Relaxed surfaces of ZrGaCo2Al4 (I4/mmm)

Miller indices refer to the conventional cell with roughly a = 3.9 Å, c = 14.7 Å. A slab's termination, or an adsorbate's site, needn't be the most stable one. Unless it was free, the lattice is the bulk crystal's, which may come from another functional.

A (001) slab with H added as an adsorbate (Al32Co16Ga8HZr8, net moment 4.6 μB), relaxed in r2SCAN with the first 32 atoms held:
65
Lattice="7.884 0 0 0 7.884 0 0 0 27.499" pbc="T T F"
Zr 0 0 6.328
Zr 3.942 0 6.328
Ga 1.971 1.971 6.312
Ga 5.913 1.971 6.312
Zr 0 3.942 6.328
Zr 3.942 3.942 6.328
Ga 1.971 5.913 6.312
Ga 5.913 5.913 6.312
Al 1.971 0 8.484
Al 5.913 0 8.484
Al 0 1.971 8.484
Al 3.942 1.971 8.484
Al 1.971 3.942 8.484
Al 5.913 3.942 8.484
Al 0 5.913 8.484
Al 3.942 5.913 8.484
Co 0 0 9.796
Co 3.942 0 9.796
Co 0 3.942 9.796
Co 3.942 3.942 9.796
Co 1.971 1.971 10.07
Co 5.913 1.971 10.07
Co 1.971 5.913 10.07
Co 5.913 5.913 10.07
Al 1.971 0 11.383
Al 5.913 0 11.383
Al 0 1.971 11.383
Al 3.942 1.971 11.383
Al 1.971 3.942 11.383
Al 5.913 3.942 11.383
Al 0 5.913 11.383
Al 3.942 5.913 11.383
Ga 0 0.003 13.598
Ga 3.942 0.002 13.601
Zr 1.969 1.971 13.628
Zr 5.915 1.971 13.628
Ga 0 3.939 13.598
Ga 3.942 3.94 13.601
Zr 1.97 5.913 13.627
Zr 5.914 5.913 13.627
Al 1.964 0.013 15.827
Al 5.92 0.013 15.827
Al 1.964 3.929 15.827
Al 5.92 3.929 15.827
Al 0 5.913 15.828
Al 3.942 5.913 15.808
Al 0 1.971 15.863
Al 3.942 1.971 15.85
Co 1.976 5.913 17.173
Co 5.908 5.913 17.173
Co 1.952 1.971 17.273
Co 5.932 1.971 17.273
Co 0 0.033 17.427
Co 3.942 0.003 17.411
Co 0 3.909 17.427
Co 3.942 3.939 17.411
Al 3.942 1.971 18.616
Al 1.968 3.97 18.613
Al 5.916 3.97 18.613
Al 0 5.913 18.617
Al 3.942 5.913 18.624
Al 1.968 7.856 18.613
Al 5.916 7.856 18.613
Al 0 1.971 18.882
H 0 1.971 20.497

A (001) slab with H added as an adsorbate (Al32Co16Ga8HZr8, net moment 5.7 μB), relaxed in r2SCAN with the first 32 atoms held:
65
Lattice="7.884 0 0 0 7.884 0 0 0 27.499" pbc="T T F"
Al 1.971 0 6.364
Al 5.913 0 6.364
Al 0 1.971 6.364
Al 3.942 1.971 6.364
Al 1.971 3.942 6.364
Al 5.913 3.942 6.364
Al 0 5.913 6.364
Al 3.942 5.913 6.364
Co 0 0 7.579
Co 3.942 0 7.579
Co 0 3.942 7.579
Co 3.942 3.942 7.579
Co 1.971 1.971 7.79
Co 5.913 1.971 7.79
Co 1.971 5.913 7.79
Co 5.913 5.913 7.79
Al 1.971 0 9.175
Al 5.913 0 9.175
Al 0 1.971 9.175
Al 3.942 1.971 9.175
Al 1.971 3.942 9.175
Al 5.913 3.942 9.175
Al 0 5.913 9.175
Al 3.942 5.913 9.175
Ga 0 0 11.383
Ga 3.942 0 11.383
Zr 1.971 1.971 11.383
Zr 5.913 1.971 11.383
Ga 0 3.942 11.383
Ga 3.942 3.942 11.383
Zr 1.971 5.913 11.383
Zr 5.913 5.913 11.383
Al 1.971 0 13.615
Al 5.913 0 13.62
Al 3.945 1.97 13.619
Al 7.881 1.97 13.619
Al 1.971 3.942 13.618
Al 5.913 3.942 13.619
Al 3.944 5.914 13.619
Al 7.882 5.914 13.619
Co 1.971 1.97 14.924
Co 5.913 1.967 14.935
Co 1.971 5.914 14.925
Co 5.913 5.917 14.935
Co 3.946 0 15.224
Co 7.88 0 15.224
Co 3.949 3.942 15.216
Co 7.877 3.942 15.216
Al 1.971 0 16.507
Al 5.913 0.001 16.542
Al 0 1.97 16.527
Al 3.942 1.97 16.527
Al 1.971 3.943 16.499
Al 5.913 3.942 16.524
Al 3.945 5.913 16.527
Al 7.881 5.913 16.527
Zr 0.095 0 18.726
Zr 3.847 0 18.726
Ga 5.913 1.928 18.72
Ga 1.971 2.066 18.716
Zr 3.969 3.941 18.666
Zr 7.857 3.941 18.666
Ga 1.971 5.82 18.692
Ga 5.913 5.955 18.727
H 1.971 0.094 19.645

A (001) slab with N added as an adsorbate (Al32Co16Ga8NZr8, net moment 4.8 μB), relaxed in r2SCAN with the first 32 atoms held:
65
Lattice="7.884 0 0 0 7.884 0 0 0 27.499" pbc="T T F"
Zr 0 0 6.328
Zr 3.942 0 6.328
Ga 1.971 1.971 6.312
Ga 5.913 1.971 6.312
Zr 0 3.942 6.328
Zr 3.942 3.942 6.328
Ga 1.971 5.913 6.312
Ga 5.913 5.913 6.312
Al 1.971 0 8.484
Al 5.913 0 8.484
Al 0 1.971 8.484
Al 3.942 1.971 8.484
Al 1.971 3.942 8.484
Al 5.913 3.942 8.484
Al 0 5.913 8.484
Al 3.942 5.913 8.484
Co 0 0 9.796
Co 3.942 0 9.796
Co 0 3.942 9.796
Co 3.942 3.942 9.796
Co 1.971 1.971 10.07
Co 5.913 1.971 10.07
Co 1.971 5.913 10.07
Co 5.913 5.913 10.07
Al 1.971 0 11.383
Al 5.913 0 11.383
Al 0 1.971 11.383
Al 3.942 1.971 11.383
Al 1.971 3.942 11.383
Al 5.913 3.942 11.383
Al 0 5.913 11.383
Al 3.942 5.913 11.383
Ga 3.942 0 13.58
Zr 1.977 1.977 13.626
Zr 5.907 1.977 13.626
Ga 0 3.942 13.58
Ga 3.942 3.942 13.601
Zr 1.977 5.907 13.626
Zr 5.907 5.907 13.626
Ga 0 0 13.672
Al 2.059 0 15.812
Al 5.825 0 15.812
Al 3.942 1.984 15.839
Al 0 2.059 15.812
Al 1.984 3.942 15.839
Al 5.9 3.942 15.839
Al 0 5.825 15.812
Al 3.942 5.9 15.839
Co 0 0 17.084
Co 1.972 1.972 17.234
Co 5.912 1.972 17.234
Co 1.972 5.912 17.234
Co 5.912 5.912 17.234
Co 3.942 3.942 17.439
Co 3.942 0 17.48
Co 0 3.942 17.48
Al 1.867 0 18.629
Al 6.017 0 18.629
Al 0 1.867 18.629
Al 3.942 1.964 18.645
Al 1.964 3.942 18.645
Al 5.92 3.942 18.645
Al 3.942 5.92 18.645
Al 0 6.017 18.629
N 0 0 19.326
